Relaxed structures: amorphous As27Ge18Si13Se34.9Te7.1

A learned potential made each cell by melting and quenching, and set its density. DFT then relaxed only the atoms.

A cell of the glass (As22Ge14Se28Si10Te6), relaxed in r2SCAN-D3:
80
Lattice="13.2525 0 0 0 13.2525 0 0 0 13.2525" pbc="T T T"
Se 10.262 8.321 0.03
Se 3.726 4.816 0.214
As 1.237 2.435 0.333
Se 6.739 10.279 0.434
As 13.125 4.518 0.45
As 10.778 3.809 0.555
Si 10.842 1.462 1.092
Se 7.503 2.706 1.061
As 8.6 0.496 1.182
Ge 8.881 6.655 1.286
As 10.566 9.879 1.815
Ge 0.95 9.285 1.936
Se 2.008 11.431 1.931
As 2.838 7.867 2.22
Si 3.191 4.45 2.369
As 1.615 2.675 2.811
As -0.001 4.598 2.935
Ge 8.709 8.59 2.957
Se 12.249 8.773 3.133
Se 12.808 13.064 3.237
As 6.877 2.633 3.329
As 11.168 1.549 3.488
As 9.311 13.116 3.549
Ge 5.228 4.379 3.631
As 1.954 6.037 3.568
Se 6.247 6.519 3.77
Te 6.936 10.183 4.191
As 8.733 3.689 4.537
Se 9.711 7.346 4.844
Si 7.989 5.898 5.13
As 7.43 0.375 5.223
Ge 0.519 13.24 5.402
Se 0.76 8.433 5.74
Se 2.523 11.932 5.694
Se 4.609 3.761 5.9
Te 0.813 2.532 6.123
Se 4.348 7.613 6.325
As 7.953 2.448 6.546
Se 7.828 9.892 6.559
Se 12.396 11.738 6.641
Si 1.023 10.485 6.67
Te 10.404 1.403 6.956
Si 5.038 5.607 7.199
Ge 7.865 12.186 7.215
Se 11.626 5.254 7.303
Ge 2.284 7.748 7.446
Te 7.488 5.914 7.645
Se 4.941 0.898 7.843
Ge 12.28 3.046 8.013
As 1.744 5.481 8.242
As 9.965 12.552 8.445
As 2.686 0.512 8.586
Se 4.845 10.507 8.602
Se 11.12 8.586 8.73
Si 6.055 12.395 8.758
As 1.467 9.73 8.864
Se 3.954 5.135 9.173
Si 11.738 6.46 9.278
Ge 2.969 11.517 9.62
Ge 12.438 10.238 9.977
Se 0.578 6.251 10.225
As 12.84 2.952 10.441
Se 7.513 9.077 10.5
Ge 10.011 0.331 10.634
As 12.477 0.556 10.745
Se 10.12 5.932 10.776
Se 8.761 2.328 10.9
Te 2.979 1.386 11.033
Se 6.586 12.86 10.956
Ge 10.666 3.691 11.379
Se 4.037 8.391 11.74
Si 7.678 10.96 11.717
Se 9.881 11.58 11.964
As 3.19 12.198 11.994
Si 6.223 8.43 12.342
Te 0.234 9.55 12.538
Se 6.87 6.436 13.142
Ge 2.461 6.97 13.11
Si 1.086 11.873 13.128
Ge 12.853 0.585 13.241

A cell of the glass (As22Ge15Se29Si11Te6), relaxed in r2SCAN-D3:
83
Lattice="13.4097 0 0 0 13.4097 0 0 0 13.4097" pbc="T T T"
Ge 0.184 2.393 0.448
Se 11.733 11.971 0.515
Se 2.676 10.511 0.644
Ge 7.895 3.423 0.738
Ge 5.954 8.922 0.657
Ge 9.126 12.073 0.833
Ge 0.716 9.188 0.894
Ge 10.36 3.279 1.067
Se 11.42 5.47 1.101
As 5.258 6.416 1.052
Te 1.659 6.783 1.081
Si 4.863 1.786 1.314
Si 2.198 12.691 1.272
Te 3.05 3.45 1.571
Se 8.884 9.533 1.586
Se 4.295 13.162 2.201
Se 6.628 2.609 2.604
Si 12.458 11.529 2.654
Se 12.982 9.346 2.991
Se 0.798 12.918 3.132
Se 10.944 2.509 3.222
Ge 9.141 0.821 3.47
Ge 6.676 5.945 3.948
Ge 10.342 6.765 4.067
Ge 9.063 10.17 4.099
Se 10.74 12.035 4.138
Se 3.557 8.374 4.261
As 6.665 10.797 4.386
Se 12.775 6.157 4.494
As 2.863 5.179 4.878
Ge 5.968 8.33 4.87
Se 2.131 2.772 5.07
Te 8.826 4.895 5.406
Se 9.904 8.626 5.649
Se 3.066 11.979 5.786
Te 5.239 4.851 5.882
Se 8.873 0.999 5.968
Ge 2.624 9.626 6.06
As 0.129 9.449 6.371
As 12.082 3.522 6.526
Si 13.286 7.066 6.523
As 12.697 12.982 6.524
As 6.777 11.034 6.87
As 10.959 1.334 6.993
Si 0.904 2.744 6.979
Ge 1.974 5.991 7.084
As 6.227 8.635 7.308
Si 4.638 12.052 7.46
As 11.358 6.638 7.821
Si 3.991 8.993 7.895
As 0.848 0.603 8.077
Se 4.969 0.822 8.096
Te 8.196 4.846 8.179
Se 9.857 11.36 8.394
Se 1.984 4.059 8.485
Si 12.087 11.864 8.583
As 12.146 4.514 8.826
Se 3.099 7.157 8.883
As 0.091 9.919 8.866
As 10.287 1.266 9.336
As 9.525 9.158 9.284
Se 3.951 10.824 9.279
Si 11.777 8.319 9.423
As 9.983 3.751 9.706
As 12.574 0.439 9.964
As 3.578 0.903 10.129
As 4.62 3.088 10.889
Se 12.591 7.284 11.347
Te 6.603 8.516 11.531
Si 8.824 9.685 11.525
Se 4.984 12.999 11.624
Se 0.708 3.751 11.829
Se 8.732 11.913 11.833
Ge 2.949 4.123 12.423
Si 5.55 1.608 12.468
Se 7.814 1.76 12.455
As 10.502 6.344 12.522
As 3.502 6.587 12.64
As 12.425 9.901 12.611
Se 11.25 2 12.742
Se 1.457 0.387 12.897
Se 7.171 5.523 13.225
Ge 10.317 8.721 13.162

A cell of the glass (As22Ge15Se28Si11Te6), relaxed in r2SCAN-D3:
82
Lattice="13.3495 0 0 0 13.3495 0 0 0 13.3495" pbc="T T T"
As 7.509 10.801 0.258
Si 4.235 12.515 0.427
Ge 1.779 10.38 0.493
Ge 11.865 2.702 1.044
As 2.262 2.633 1.327
Te 10.757 7.091 1.34
Ge 1.206 0.394 1.443
Ge 8.539 5.088 1.441
As 4.106 10.293 1.391
Se 7.425 7.406 1.455
Se 12.193 0.412 1.615
Te 12.846 9.66 1.565
Se 5.86 4.09 2.312
Ge 5.132 6.5 2.348
Te 4.824 0.439 2.575
Se 1.368 6.043 2.582
Se 7.497 10.836 2.614
Se 9.24 1.266 3.052
Si 1.259 3.788 3.161
Ge 12.424 6.121 3.19
Si 3.554 11.713 3.232
As 12.188 3.605 3.386
Ge 9.402 12.128 3.396
Se 1.381 12.385 3.411
Se 9.012 5.086 3.886
Ge 11.743 10.84 3.878
Si 6.897 4.39 4.334
As 10.172 8.783 4.274
Ge 10.573 1.905 4.942
Se 5.613 6.205 5.026
Se 3.881 10.349 5.034
Se 2.413 3.453 5.054
As 11.916 7.382 5.321
Se 0.488 8.884 5.357
Se 8.017 12.225 5.4
As 6.899 2.397 5.632
As 11.749 13.139 5.884
Se 2.507 0.234 6.294
Ge 0.987 5.077 6.335
Se 6.846 9.424 6.416
Ge 9.222 9.041 6.53
As 9.122 2.978 6.765
Si 6.751 7.243 6.922
Si 3.497 11.63 6.9
Si 9.659 12.579 6.897
As 5.17 3.208 7.216
Se 13.338 3.191 7.352
Se 8.904 6.731 7.384
Ge 0.44 9.446 7.698
Ge 4.094 1.086 7.843
As 12.784 0.078 8.136
Se 5.326 12.394 8.067
As 8.942 1.029 8.256
Se 5.042 6.505 8.276
As 9.743 10.667 8.336
Se 2.581 10.231 8.462
Ge 12.138 11.073 8.607
As 11.634 3.699 8.92
Te 13.123 7.331 9.101
Si 11.096 1.405 9.239
Se 6.358 3.045 9.32
Se 2.872 1.788 9.804
Si 5.564 6.414 10.505
Si 4.529 3.067 10.675
Se 12.595 10.835 10.971
Se 7.591 5.594 11.161
Se 3.783 5.176 11.283
Si 13.096 8.611 11.3
As 9.227 12.48 11.358
As 11.147 0.723 11.545
Se 5.533 8.475 11.512
As 9.624 8.806 11.481
As 5.663 13.301 11.974
As 11.311 7.096 12.071
Se 1.823 8.525 12.242
Ge 7.606 7.673 12.367
Se 5.307 2.246 12.645
Te 9.95 2.813 12.603
As 2.027 12.634 12.787
Te 0.509 3.481 12.951
As 9.917 10.728 13.028
As 7.769 13.212 13.225

A cell of the glass (As22Ge14Se28Si10Te6), relaxed in r2SCAN-D3:
80
Lattice="13.2525 0 0 0 13.2525 0 0 0 13.2525" pbc="T T T"
As 12.671 9.011 0.161
As 10.68 1.911 0.288
Te 7.623 4.675 0.254
As 5.229 3.271 0.398
Ge 0.961 0.971 0.673
Se 3.319 1.095 0.741
Si 1.146 10.585 0.684
Si 3.772 8.006 1.008
Ge 3.673 4.976 1.328
Te 9.006 9.684 1.339
Ge 0.129 3.185 1.548
As 13.123 12.328 1.556
Si 11.337 9.185 2.127
Se 2.408 9.365 2.209
Si 10.006 2.555 2.536
Ge 6.137 2.692 2.633
Se 4.803 6.679 2.558
Se 11.034 6.96 2.743
Se 6.121 0.323 2.776
As 8.173 4.097 2.761
Se 1.961 4.167 2.778
Se 11.866 3.576 3.395
Se 9.544 0.677 3.843
Se 12.201 10.519 3.781
Se 3.855 11.378 4.335
As 1.117 6.784 4.648
Ge 5.176 3.36 4.796
Si 12.059 7.268 4.759
Se 7.963 11.159 4.84
Se 0.042 0.578 5.013
As 5.37 13.021 5.045
Se 3.594 1.543 5.197
Ge 8.673 8.806 5.323
Si 11.065 0.689 5.563
Ge 11.244 9.287 5.615
Se 4.011 5.154 5.836
Se 5.428 8.639 6.008
Se 7.071 3.289 6.234
Ge 0.405 5.084 6.3
As 1.646 8.603 6.3
Ge 0.061 2.55 6.377
Se 11.237 5.89 6.538
Ge 3.615 10.415 6.591
Se 10.983 2.507 6.923
Si 8.547 11.517 6.962
Se 10.747 12.174 7.056
As 12.895 9.428 7.489
Ge 5.568 4.605 7.61
Ge 3.491 1.466 7.675
As 2.772 7.057 7.875
Se 8.573 9.308 7.862
Si 6.318 8.46 8.028
Se 3.383 12.459 8.179
Se 7.185 12.86 8.189
Se 1.389 2.358 8.324
Si 12.302 7.274 8.271
As 0.854 5.757 8.658
As 6.778 6.278 8.914
As 5.203 2.655 9.056
As 5.246 9.718 9.708
As 3.379 8.11 10.043
Se 10.285 0.813 10.232
As 10.781 10.077 10.156
Si 8.399 12.861 10.159
Te 10.919 7.469 10.373
Ge 0.414 11.868 10.627
Se 3.606 3.251 10.692
As 5.025 6.349 10.704
As 8.581 10.705 11.113
Te 0.584 1.229 11.349
Ge 3.343 0.81 11.424
As 6.394 8.307 11.457
As 9.001 2.463 11.774
Te 6.963 0.765 11.923
Se 2.272 10.951 11.992
As 11.851 10.989 12.273
Te 11.79 4.245 12.974
Se 2.672 6.447 12.968
As 9.642 11.759 13.132
Se 5.201 9.441 13.25

A cell of the glass (As22Ge15Se29Si11Te5), relaxed in r2SCAN-D3:
82
Lattice="13.3401 0 0 0 13.3401 0 0 0 13.3401" pbc="T T T"
Te 1.973 2.412 0.418
As 2.067 5.127 0.61
Ge 11.308 5.533 0.998
Si 1.394 10.289 0.983
Se 7.882 2.054 1.077
As 7.262 11.762 1.242
Se 11.018 13.151 1.343
As 6.732 8.376 1.735
Se 3.115 11.529 1.808
Si 8.779 0.079 1.931
As 8.669 9.867 1.967
Se 11.093 7.549 2.257
Te 11.215 3.481 2.582
Se 7.564 6.262 2.607
Ge 3.116 2.579 2.812
Se 4.918 4.158 2.759
As 1.084 5.661 2.914
Se 0.248 9.88 2.91
Si 9.479 6.801 3.703
Si 1.712 11.528 3.658
As 2.986 6.989 3.831
Se 4.258 0.792 3.92
Se 0.581 0.138 4.042
As 1.12 3.407 3.977
As 9.019 0.191 4.375
Ge 8.793 10.302 4.371
As 10.778 11.756 4.37
Si 10.256 4.755 4.554
Si 4.113 5.075 4.708
Te 5.287 9.359 5.246
As 7.128 11.926 5.152
Se 9.188 8.186 5.498
Se 8.611 3.584 5.574
As 2.952 11.361 5.718
Si 3.278 1.481 5.924
As 2.499 3.786 5.938
Se 11.766 5.103 6.228
As 2.143 7.232 6.159
As 1.351 0.044 6.349
Se 5.661 5.664 6.299
Ge 12.165 9.158 6.641
Si 4.441 7.582 6.731
As 1.535 9.558 6.773
Te 11.155 11.611 6.941
Se 5.088 1.594 7.342
Ge 9.949 4.127 7.549
Si 7.28 11.727 7.556
As 4.949 11.451 8.058
Se 8.185 0.273 8.463
Se 8.026 9.778 8.589
As 4.262 7.785 9.114
Se 11.961 9.028 9.134
Ge 4.424 0.185 9.17
Se 0.722 5.797 9.153
As 2.331 9.381 9.168
Ge 5.808 9.685 9.48
Se 2.149 0.441 9.789
Si 0.491 7.961 9.854
Se 12.228 2.777 10.01
Se 4.04 3.981 10.282
As 5.825 5.524 10.363
Se 7.412 3.348 10.688
Te 10.275 6.329 10.721
Ge 12.534 4.995 10.782
Ge 8.4 0.261 10.888
Se 11.058 13.155 10.882
Se 5.342 0.449 11.411
Se 5.934 9.979 11.888
Ge 2.895 0.076 12.073
As 11.467 1.859 12.105
Ge 5.336 2.99 12.174
Se 9.885 9.875 12.232
Ge 7.934 11.406 12.185
As 0.024 8.034 12.277
Ge 9.103 2.917 12.463
Se 5.447 6.252 12.589
Ge 7.363 7.804 12.646
Se 0.297 11.549 12.681
Ge 11.26 11.688 12.827
As 9.304 5.352 12.951
Si 13.295 5.705 12.953
Se 2.237 8.496 13.19

A cell of the glass (As22Ge15Se28Si10Te6), relaxed in r2SCAN-D3:
81
Lattice="13.3021 0 0 0 13.3021 0 0 0 13.3021" pbc="T T T"
Si 5.322 9.802 0.648
Si 8.462 11.867 0.638
Te 5.129 3.359 0.702
As 8.116 0.897 0.996
Si 1.27 0.658 1.157
Ge 12.424 4.764 1.285
Se 5.796 7.634 1.31
Se 10.767 2.99 1.791
Si 11.662 12.011 1.959
Se 13.044 10.174 2.303
Se 3.204 0.256 2.369
As 8.585 10.436 2.534
As 4.74 10.806 2.743
Ge 4.924 1.868 2.775
Se 10.914 6.419 2.913
As 13.03 0.398 2.962
Ge 6.951 0.489 3.081
Ge 4.825 8.462 3.333
Si 9.893 4.326 3.373
Se 7.649 4.609 3.432
Se 0.571 4.352 3.602
As 1.088 11.648 3.591
Ge 2.788 5.564 3.74
Se 10.13 11.903 3.66
Te 2.284 8.142 3.785
As 6.773 11.446 3.852
Si 12.18 5.506 4.618
Se 4.66 3.086 4.785
As 8.373 1.391 4.877
Ge 6.957 3.304 5.392
Te 5.902 7.306 5.447
Se 10.774 3.934 5.464
Ge 8.686 7.235 5.558
Se 1.955 1.555 5.658
Se 12.697 7.198 6.019
Se 0.788 11.316 6.314
As 11.45 0.304 6.403
Se 2.875 5.558 6.416
Se 8.704 9.567 6.414
As 7.974 12.878 6.501
As 5.494 12.985 6.716
As 4.763 10.705 6.915
Ge 0.512 0.353 7.055
Si 6.575 9.251 7.119
As 11.73 11.191 7.134
Ge 2.286 3.28 7.318
Si 0.856 6.131 7.431
As 6.381 4.304 7.564
Ge 8.035 6.158 7.84
Se 0.143 4.09 8.198
Se 10.762 1.501 8.361
Si 8.63 0.699 8.474
Ge 6.96 2.327 8.921
Se 10.004 5.33 8.947
Se 1.324 7.718 8.964
As 5.195 0.582 9.106
Te 6.575 7.859 9.233
Ge 1.449 0.435 9.442
Se 3.342 2.134 9.398
Te 2.761 11.522 9.458
Se 12.082 11.494 9.475
As 12.325 7.89 9.788
Ge 9.817 10.412 9.902
Se 8.252 12.557 10.178
Si 9.38 4.933 11.107
Ge 7.41 2.779 11.272
As 13.222 0.869 11.438
Se 9.79 2.716 11.542
As 12.675 6.117 11.511
As 13.016 9.511 11.548
Se 7.177 5.162 11.616
Ge 3.467 12.141 12.039
As 10.661 9.82 12.331
Se 10.453 6.383 12.487
Se 6.877 10.825 12.587
Se 3.442 9.729 12.715
As 0.963 12.347 12.743
As 6.159 1.265 12.8
Te 1.074 2.73 13.031
Se 0.416 7.62 13.018
As 10.705 12.176 13.063
